Relaxed structures: La2Rh3Ni

In La2Rh3Ni, every Ni atom was replaced by Pt or Au. Each began in the structure of La2Rh3Ni, and the atoms and the lattice relaxed within its symmetry.

La2Rh3Ni (R-3m), relaxed in optB86b-vdW (VASP):
{"group": "R-3m", "cell": {"a": 5.451, "c": 12.545}, "sites": [["La", "6c", 0, 0, 0.3729], ["Ni", "3a", 0, 0, 0], ["Rh", "9d", 0, 0.5, 0.5]]}

La2Rh3Ni (R-3m), relaxed in mBEEF (VASP):
{"group": "R-3m", "cell": {"a": 5.436, "c": 12.426}, "sites": [["La", "6c", 0, 0, 0.3718], ["Ni", "3a", 0, 0, 0], ["Rh", "9d", 0, 0.5, 0.5]]}

La2Rh3Ni (R-3m), relaxed in revTPSS (VASP):
{"group": "R-3m", "cell": {"a": 5.411, "c": 12.505}, "sites": [["La", "6c", 0, 0, 0.3731], ["Ni", "3a", 0, 0, 0], ["Rh", "9d", 0, 0.5, 0.5]]}

La2Rh3Ni (R-3m), relaxed in HISS+SOC (our DFT code):
{"group": "R-3m", "cell": {"a": 5.453, "c": 12.437}, "sites": [["La", "6c", 0, 0, 0.371], ["Ni", "3a", 0, 0, 0], ["Rh", "9d", 0, 0.5, 0.5]]}

La2Rh3Pt (R-3m), relaxed in PBEsol (our DFT code):
{"group": "R-3m", "cell": {"a": 5.405, "c": 13.107}, "sites": [["La", "6c", 0, 0, 0.3757], ["Pt", "3a", 0, 0, 0], ["Rh", "9d", 0, 0.5, 0.5]]}

La2Rh3Pt (R-3m), relaxed in revTPSS (VASP):
{"group": "R-3m", "cell": {"a": 5.416, "c": 13.137}, "sites": [["La", "6c", 0, 0, 0.3756], ["Pt", "3a", 0, 0, 0], ["Rh", "9d", 0, 0.5, 0.5]]}

La2Rh3Pt (R-3m), relaxed in HSE06 (our DFT code):
{"group": "R-3m", "cell": {"a": 5.436, "c": 13.187}, "sites": [["La", "6c", 0, 0, 0.375], ["Pt", "3a", 0, 0, 0], ["Rh", "9d", 0, 0.5, 0.5]]}

La2Rh3Pt (R-3m), relaxed in HISS+SOC (our DFT code):
{"group": "R-3m", "cell": {"a": 5.436, "c": 13.135}, "sites": [["La", "6c", 0, 0, 0.3745], ["Pt", "3a", 0, 0, 0], ["Rh", "9d", 0, 0.5, 0.5]]}

La2Rh3Au (R-3m), relaxed in optB86b-vdW (VASP):
{"group": "R-3m", "cell": {"a": 5.513, "c": 13.2}, "sites": [["Au", "3a", 0, 0, 0], ["La", "6c", 0, 0, 0.376], ["Rh", "9d", 0, 0.5, 0.5]]}

La2Rh3Au (R-3m), relaxed in mBEEF (VASP):
{"group": "R-3m", "cell": {"a": 5.5, "c": 13.047}, "sites": [["Au", "3a", 0, 0, 0], ["La", "6c", 0, 0, 0.3748], ["Rh", "9d", 0, 0.5, 0.5]]}

La2Rh3Au (R-3m), relaxed in revTPSS (VASP):
{"group": "R-3m", "cell": {"a": 5.481, "c": 13.14}, "sites": [["Au", "3a", 0, 0, 0], ["La", "6c", 0, 0, 0.3759], ["Rh", "9d", 0, 0.5, 0.5]]}

La2Rh3Au (R-3m), relaxed in HSE06 (our DFT code):
{"group": "R-3m", "cell": {"a": 5.529, "c": 13.105}, "sites": [["Au", "3a", 0, 0, 0], ["La", "6c", 0, 0, 0.3746], ["Rh", "9d", 0, 0.5, 0.5]]}

La2Rh3Au (R-3m), relaxed in HISS+SOC (our DFT code):
{"group": "R-3m", "cell": {"a": 5.53, "c": 13.042}, "sites": [["Au", "3a", 0, 0, 0], ["La", "6c", 0, 0, 0.3735], ["Rh", "9d", 0, 0.5, 0.5]]}

La2Rh3Au (R-3m), held on the lattice of La2Rh3Ni, relaxed in r2SCAN (our DFT code):
{"group": "R-3m", "cell": {"a": 5.474, "c": 12.497}, "sites": [["Au", "3a", 0, 0, 0], ["La", "6c", 0, 0, 0.3736], ["Rh", "9d", 0, 0.5, 0.5]]}

La2Rh3Au (R-3m), held on the lattice of La2Rh3Ni, relaxed in PBEsol (our DFT code):
{"group": "R-3m", "cell": {"a": 5.407, "c": 12.442}, "sites": [["Au", "3a", 0, 0, 0], ["La", "6c", 0, 0, 0.3746], ["Rh", "9d", 0, 0.5, 0.5]]}

La2Rh3Au (R-3m), held on the lattice of La2Rh3Ni, relaxed in revTPSS (VASP):
{"group": "R-3m", "cell": {"a": 5.411, "c": 12.504}, "sites": [["Au", "3a", 0, 0, 0], ["La", "6c", 0, 0, 0.3746], ["Rh", "9d", 0, 0.5, 0.5]]}

La2Rh3Au (R-3m), held on the lattice of La2Rh3Ni, relaxed in HSE06 (our DFT code):
{"group": "R-3m", "cell": {"a": 5.454, "c": 12.467}, "sites": [["Au", "3a", 0, 0, 0], ["La", "6c", 0, 0, 0.3728], ["Rh", "9d", 0, 0.5, 0.5]]}

La2Rh3Au (R-3m), held on the lattice of La2Rh3Ni, relaxed in HISS+SOC (our DFT code):
{"group": "R-3m", "cell": {"a": 5.453, "c": 12.435}, "sites": [["Au", "3a", 0, 0, 0], ["La", "6c", 0, 0, 0.3721], ["Rh", "9d", 0, 0.5, 0.5]]}
